Relaxed crystal structures

BaPtH6 (R-3m), relaxed in r2SCAN+rVV10:
{"group": "R-3m", "cell": {"a": 6.921, "c": 6.85}, "sites": [["Ba", "3a", 0, 0, 0], ["Pt", "3b", 0, 0, 0.5], ["H", "18h", 0.1097, 0.8903, 0.641]]}

SrSnH6 (R-3m), relaxed in r2SCAN:
{"group": "R-3m", "cell": {"a": 6.965, "c": 6.666}, "sites": [["Sr", "3a", 0, 0, 0], ["Sn", "3b", 0, 0, 0.5], ["H", "18h", 0.121, 0.879, 0.6715]]}

CaSiH6 (R-3m), relaxed in r2SCAN+rVV10:
{"group": "R-3m", "cell": {"a": 6.33, "c": 5.88}, "sites": [["Ca", "3a", 0, 0, 0], ["Si", "3b", 0, 0, 0.5], ["H", "18h", 0.1158, 0.8842, 0.6615]]}

SrGeH6 (R-3m), relaxed in r2SCAN+rVV10:
{"group": "R-3m", "cell": {"a": 6.676, "c": 6.294}, "sites": [["Sr", "3a", 0, 0, 0], ["Ge", "3b", 0, 0, 0.5], ["H", "18h", 0.1154, 0.8846, 0.6593]]}

GeH4 (I-43m), relaxed in r2SCAN+rVV10:
{"group": "I-43m", "cell": {"a": 5.216}, "sites": [["Ge", "2a", 0, 0, 0], ["H", "8c", 0.1684, 0.1684, 0.1684]]}

ThMgH6 (R-3m), relaxed in r2SCAN:
{"group": "R-3m", "cell": {"a": 6.383, "c": 6.512}, "sites": [["Th", "3a", 0, 0, 0], ["Mg", "3b", 0, 0, 0.5], ["H", "18h", 0.1234, 0.8766, 0.6995]]}

LaCoH6 (R-3m), relaxed in r2SCAN:
{"group": "R-3m", "cell": {"a": 6.341, "c": 6.086}, "sites": [["La", "3a", 0, 0, 0], ["Co", "3b", 0, 0, 0.5], ["H", "18h", 0.1118, 0.8882, 0.6517]]}

ThMgH6 (R-3m), relaxed in r2SCAN+rVV10:
{"group": "R-3m", "cell": {"a": 6.365, "c": 6.5}, "sites": [["Th", "3a", 0, 0, 0], ["Mg", "3b", 0, 0, 0.5], ["H", "18h", 0.1234, 0.8766, 0.6996]]}

SrSiH6 (R-3m), relaxed in rev-vdW-DF2:
{"group": "R-3m", "cell": {"a": 6.565, "c": 6.215}, "sites": [["Sr", "3a", 0, 0, 0], ["Si", "3b", 0, 0, 0.5], ["H", "18h", 0.113, 0.887, 0.654]]}
